Relaxed structures from a DFT study of these cases:
- tetrakis(ethylmethylamido)hafnium adsorbed on a full inhibitor layer of aniline (bound by aniline → C6H6N* + ½ H2; 1.9 per nm²), less one molecule per cell, on bare Ru(0001)
- the reaction Hf(NEtMe)4 → Hf(NEtMe)3* + NEtMe* (Hf(NEtMe)4 = tetrakis(ethylmethylamido)hafnium) at a full inhibitor layer of aniline (bound by aniline → C6H6N* + ½ H2; 1.9 per nm²) on bare Ru(0001)
- the reaction Hf(NEtMe)4 → C12H31HfN4* + H* (by C-H scission; Hf(NEtMe)4 = tetrakis(ethylmethylamido)hafnium) at a full inhibitor layer of aniline (bound by aniline → C6H6N* + ½ H2; 1.9 per nm²), less one molecule per cell, on bare Ru(0001)
- the reaction Hf(NEtMe)4 → C12H31HfN4* + H* (by C-H scission; Hf(NEtMe)4 = tetrakis(ethylmethylamido)hafnium) at a full inhibitor layer of aniline (bound by aniline → C6H6N* + ½ H2; 1.9 per nm²) on bare Ru(0001)
- the reaction [C6H5N]H* + Hf(NEtMe)4 → [C6H5N]Hf(NEtMe)3* + HNEtMe (Hf(NEtMe)4 = tetrakis(ethylmethylamido)hafnium) at a full inhibitor layer of aniline (bound by aniline → C6H6N* + ½ H2; 1.9 per nm²) on bare Ru(0001)
- tetrakis(ethylmethylamido)hafnium adsorbed on a full inhibitor layer of aniline (bound by aniline → C6H6N* + ½ H2; 1.9 per nm²) on bare Ru(0001)

They can include metastable forms and reference structures, such as a clean host or a free molecule. Learned potentials proposed many of the starting structures, and made any amorphous part.

A slab (C24H44HfN6Ru100), relaxed in r2SCAN+rVV10 with the first 50 atoms held:
175
Lattice="13.485 0 0 -6.7425 11.6784 0 0 0 27.5" pbc="T T F"
Ru 0 1.557 6
Ru 2.697 1.557 6
Ru 5.394 1.557 6
Ru 8.091 1.557 6
Ru 10.788 1.557 6
Ru -1.349 3.893 6
Ru 1.348 3.893 6
Ru 4.045 3.893 6
Ru 6.742 3.893 6
Ru 9.439 3.893 6
Ru -2.697 6.229 6
Ru 0 6.229 6
Ru 2.697 6.229 6
Ru 5.394 6.229 6
Ru 8.091 6.229 6
Ru -4.046 8.564 6
Ru -1.349 8.564 6
Ru 1.348 8.564 6
Ru 4.045 8.564 6
Ru 6.742 8.564 6
Ru -5.394 10.9 6
Ru -2.697 10.9 6
Ru 0 10.9 6
Ru 2.697 10.9 6
Ru 5.394 10.9 6
Ru 1.348 0.779 8.126
Ru 4.045 0.779 8.126
Ru 6.742 0.779 8.126
Ru 9.439 0.779 8.126
Ru 12.136 0.779 8.126
Ru 0 3.114 8.126
Ru 2.697 3.114 8.126
Ru 5.394 3.114 8.126
Ru 8.091 3.114 8.126
Ru 10.788 3.114 8.126
Ru -1.349 5.45 8.126
Ru 1.348 5.45 8.126
Ru 4.045 5.45 8.126
Ru 6.742 5.45 8.126
Ru 9.439 5.45 8.126
Ru -2.697 7.786 8.126
Ru 0 7.786 8.126
Ru 2.697 7.786 8.126
Ru 5.394 7.786 8.126
Ru 8.091 7.786 8.126
Ru -4.046 10.121 8.126
Ru -1.349 10.121 8.126
Ru 1.348 10.121 8.126
Ru 4.045 10.121 8.126
Ru 6.742 10.121 8.126
Ru 8.094 1.55 10.248
Ru 2.684 1.56 10.243
Ru 1.342 3.888 10.234
Ru 9.45 3.896 10.24
Ru 0.001 6.224 10.243
Ru 5.393 6.227 10.226
Ru -1.349 8.558 10.24
Ru 1.35 8.564 10.236
Ru 4.042 8.56 10.25
Ru -5.39 10.912 10.242
Ru -2.694 10.904 10.228
Ru 2.7 10.911 10.242
Ru 5.395 10.915 10.24
Ru -0.02 1.572 10.291
Ru 5.393 1.551 10.264
Ru 10.807 1.57 10.269
Ru -1.343 3.874 10.27
Ru 4.051 3.891 10.256
Ru 6.738 3.887 10.256
Ru -2.695 6.229 10.257
Ru 2.705 6.232 10.259
Ru 8.083 6.235 10.273
Ru -4.048 8.565 10.261
Ru 6.742 8.56 10.26
Ru -0.006 10.905 10.251
Ru 1.354 0.802 12.275
Ru 6.795 0.779 12.348
Ru 9.439 0.751 12.259
Ru 2.697 3.112 12.267
Ru 5.392 3.113 12.299
Ru 8.101 3.102 12.263
Ru 4.03 5.436 12.346
Ru 6.77 5.411 12.348
Ru -1.347 5.494 12.267
Ru 1.344 5.466 12.274
Ru 9.467 5.471 12.273
Ru -2.658 7.743 12.298
Ru 0.032 7.757 12.27
Ru 2.647 7.817 12.304
Ru 5.381 7.819 12.312
Ru -4.038 10.135 12.311
Ru -1.303 10.062 12.331
Ru 1.39 10.095 12.265
Ru 4.02 10.123 12.268
Ru 6.749 10.138 12.267
Ru 4.033 0.815 12.354
Ru 10.737 3.16 12.448
Ru 8.097 7.801 12.365
Ru 12.123 0.72 12.455
Ru 0.052 3.134 12.477
H 8.137 3.2 14.344
C 5.547 4.802 14.431
H 1.412 5.387 14.385
H -0.356 5.474 14.393
C 4.234 6.882 14.42
C 6.727 7.002 14.441
C 5.442 7.668 14.439
C -2.437 9.483 14.394
C -3.673 10.216 14.447
H 6.606 10.218 14.432
C -3.58 11.646 14.449
N 6.803 0.61 14.508
C 4.402 0.669 14.475
H 2.41 2.85 14.515
H 9.67 5.394 14.473
C 4.268 5.455 14.492
C 6.766 5.557 14.488
N 7.859 7.767 14.51
C -1.168 10.145 14.478
H 4.084 10.204 14.48
C -1.104 11.592 14.451
N 12.091 0.239 14.646
H -2.466 8.417 14.64
H 0.655 0.083 14.697
H 8.989 1.692 14.689
N 10.254 3.371 14.663
N 0.401 3.557 14.726
H 5.599 3.749 14.718
H 3.307 7.385 14.704
H 0.825 11.633 14.686
H 9.995 0.035 14.829
H 2.3 0.527 14.766
H 8.641 7.183 14.803
H -0.298 9.601 14.833
H 4.452 1.658 14.917
Hf -1.372 2.379 14.862
C 8.975 2.749 14.939
H 3.435 4.923 14.932
C 0.491 5.003 14.907
H 7.645 5.101 14.92
H 5.41 8.643 14.906
H -4.548 9.718 14.852
H -2.178 5.143 14.984
C 4.167 11.162 15.045
C 6.547 11.168 15.022
C 10.296 4.758 15.143
C 1.589 2.904 15.263
H 1.364 1.881 15.575
H 8.659 2.852 15.984
H 1.977 3.422 16.145
H 4.18 10.899 16.109
C 0.519 5.554 16.327
H 0.531 6.645 16.265
C 6.702 10.805 16.495
C 9.889 5.007 16.59
H -5.779 10.412 16.66
H 10.286 1.367 16.753
H 8.829 4.83 16.775
H -3.393 6.053 16.834
H 5.999 10.036 16.817
H -0.376 5.247 16.87
H 1.396 5.248 16.902
N -1.348 2.367 16.968
H 13.306 0.014 17.116
H 10.476 4.378 17.26
C 10.979 1.695 17.533
H 0.504 3.104 17.543
C -0.371 2.648 18.003
H 11.263 0.795 18.105
H 10.392 2.334 18.208
H -0.021 1.703 18.461
H -1.225 4.506 18.759
C -0.85 3.554 19.139
H -1.643 3.09 19.726
H -0.022 3.765 19.818

A slab (C24H44HfN6Ru100), relaxed in r2SCAN+rVV10 with the first 50 atoms held:
175
Lattice="13.485 0 0 -6.7425 11.6784 0 0 0 27.5" pbc="T T F"
Ru 0 1.557 6
Ru 2.697 1.557 6
Ru 5.394 1.557 6
Ru 8.091 1.557 6
Ru 10.788 1.557 6
Ru -1.349 3.893 6
Ru 1.348 3.893 6
Ru 4.045 3.893 6
Ru 6.742 3.893 6
Ru 9.439 3.893 6
Ru -2.697 6.229 6
Ru 0 6.229 6
Ru 2.697 6.229 6
Ru 5.394 6.229 6
Ru 8.091 6.229 6
Ru -4.046 8.564 6
Ru -1.349 8.564 6
Ru 1.348 8.564 6
Ru 4.045 8.564 6
Ru 6.742 8.564 6
Ru -5.394 10.9 6
Ru -2.697 10.9 6
Ru 0 10.9 6
Ru 2.697 10.9 6
Ru 5.394 10.9 6
Ru 1.348 0.779 8.126
Ru 4.045 0.779 8.126
Ru 6.742 0.779 8.126
Ru 9.439 0.779 8.126
Ru 12.136 0.779 8.126
Ru 0 3.114 8.126
Ru 2.697 3.114 8.126
Ru 5.394 3.114 8.126
Ru 8.091 3.114 8.126
Ru 10.788 3.114 8.126
Ru -1.349 5.45 8.126
Ru 1.348 5.45 8.126
Ru 4.045 5.45 8.126
Ru 6.742 5.45 8.126
Ru 9.439 5.45 8.126
Ru -2.697 7.786 8.126
Ru 0 7.786 8.126
Ru 2.697 7.786 8.126
Ru 5.394 7.786 8.126
Ru 8.091 7.786 8.126
Ru -4.046 10.121 8.126
Ru -1.349 10.121 8.126
Ru 1.348 10.121 8.126
Ru 4.045 10.121 8.126
Ru 6.742 10.121 8.126
Ru 8.094 1.548 10.248
Ru 2.686 1.553 10.241
Ru 1.345 3.891 10.226
Ru 9.45 3.899 10.239
Ru 0.011 6.224 10.236
Ru 2.706 6.23 10.232
Ru 5.394 6.231 10.235
Ru -1.351 8.557 10.242
Ru 1.351 8.56 10.235
Ru -5.391 10.908 10.245
Ru -2.692 10.906 10.228
Ru -0.01 10.912 10.249
Ru 2.702 10.912 10.24
Ru 5.393 10.909 10.24
Ru -0.02 1.553 10.278
Ru 5.392 1.552 10.26
Ru 10.806 1.57 10.272
Ru -1.353 3.877 10.257
Ru 4.047 3.9 10.257
Ru 6.737 3.888 10.253
Ru -2.704 6.225 10.265
Ru 8.081 6.231 10.271
Ru -4.043 8.564 10.257
Ru 4.048 8.56 10.255
Ru 6.738 8.557 10.266
Ru 9.444 0.749 12.259
Ru 1.358 0.796 12.272
Ru 6.794 0.78 12.349
Ru 2.701 3.115 12.266
Ru 5.396 3.118 12.287
Ru 8.099 3.098 12.26
Ru 1.25 5.421 12.345
Ru -1.325 5.501 12.292
Ru 9.46 5.468 12.277
Ru -2.671 7.749 12.29
Ru 0.025 7.797 12.266
Ru 2.654 7.858 12.303
Ru -4.032 10.138 12.308
Ru -1.305 10.075 12.329
Ru 1.386 10.097 12.26
Ru 4.017 10.115 12.272
Ru 6.748 10.136 12.269
Ru 4.028 0.821 12.362
Ru 0.038 3.085 12.381
Ru 10.723 3.156 12.445
Ru 4.06 5.438 12.374
Ru 6.769 5.397 12.364
Ru 5.387 7.82 12.353
Ru 8.121 7.805 12.357
Ru 12.125 0.71 12.461
H 2.515 6.218 13.207
H -0.823 5.35 14.148
C 0.291 5.105 14.233
H 8.112 3.121 14.361
H 2.417 3.201 14.386
C -2.492 9.557 14.41
C 3.175 0.079 14.459
N 6.829 0.607 14.506
C 4.435 0.736 14.483
N 0.323 3.665 14.519
C 5.728 4.834 14.467
C 4.451 5.496 14.512
C 6.94 5.582 14.503
C 4.442 6.931 14.509
C 6.913 7.027 14.463
C 5.636 7.702 14.5
N 8.042 7.784 14.512
C -1.203 10.178 14.48
H 4.167 10.198 14.532
C -3.702 10.326 14.451
H 6.699 10.3 14.48
C -1.097 11.623 14.453
H 9.015 1.63 14.627
H 9.868 5.42 14.574
H 0.686 0.199 14.69
N 12.119 0.268 14.67
N 10.229 3.334 14.691
H 5.773 3.779 14.744
H -2.554 8.495 14.661
H 0.834 11.609 14.677
H 2.333 0.668 14.786
Hf -1.372 2.411 14.832
H 8.838 7.196 14.755
H 3.522 7.436 14.796
H -0.352 9.613 14.849
H 10.034 0.002 14.887
H 4.52 1.733 14.904
C 8.966 2.673 14.933
H 7.844 5.116 14.86
H 5.626 8.689 14.94
H -4.584 9.848 14.858
H 3.624 4.975 14.976
C 1.565 3.215 15.112
C 4.225 11.158 15.092
C 6.609 11.257 15.05
H 0.441 7.034 15.15
C 10.296 4.682 15.286
H -2.135 4.973 15.347
C 0.706 6.003 15.397
H 1.455 2.2 15.502
H 1.781 5.988 15.581
H 1.878 3.856 15.942
H 8.65 2.707 15.981
H 4.262 10.907 16.158
H 0.193 5.718 16.327
C 6.81 10.955 16.531
H 8.61 4.743 16.695
C 9.692 4.865 16.671
H -5.675 10.543 16.675
H 10.447 1.346 16.867
N -1.255 2.48 16.927
H 6.101 10.22 16.914
H 9.913 5.88 17.01
H -0.021 0.194 17.116
H 0.559 3.39 17.373
H 10.139 4.17 17.38
C 11.176 1.731 17.587
C -0.321 3.02 17.897
H 11.569 0.863 18.143
H -1.173 5.001 18.142
H 10.601 2.332 18.306
H 0.032 2.213 18.565
C -0.864 4.158 18.763
H -1.721 3.849 19.364
H -0.091 4.508 19.451
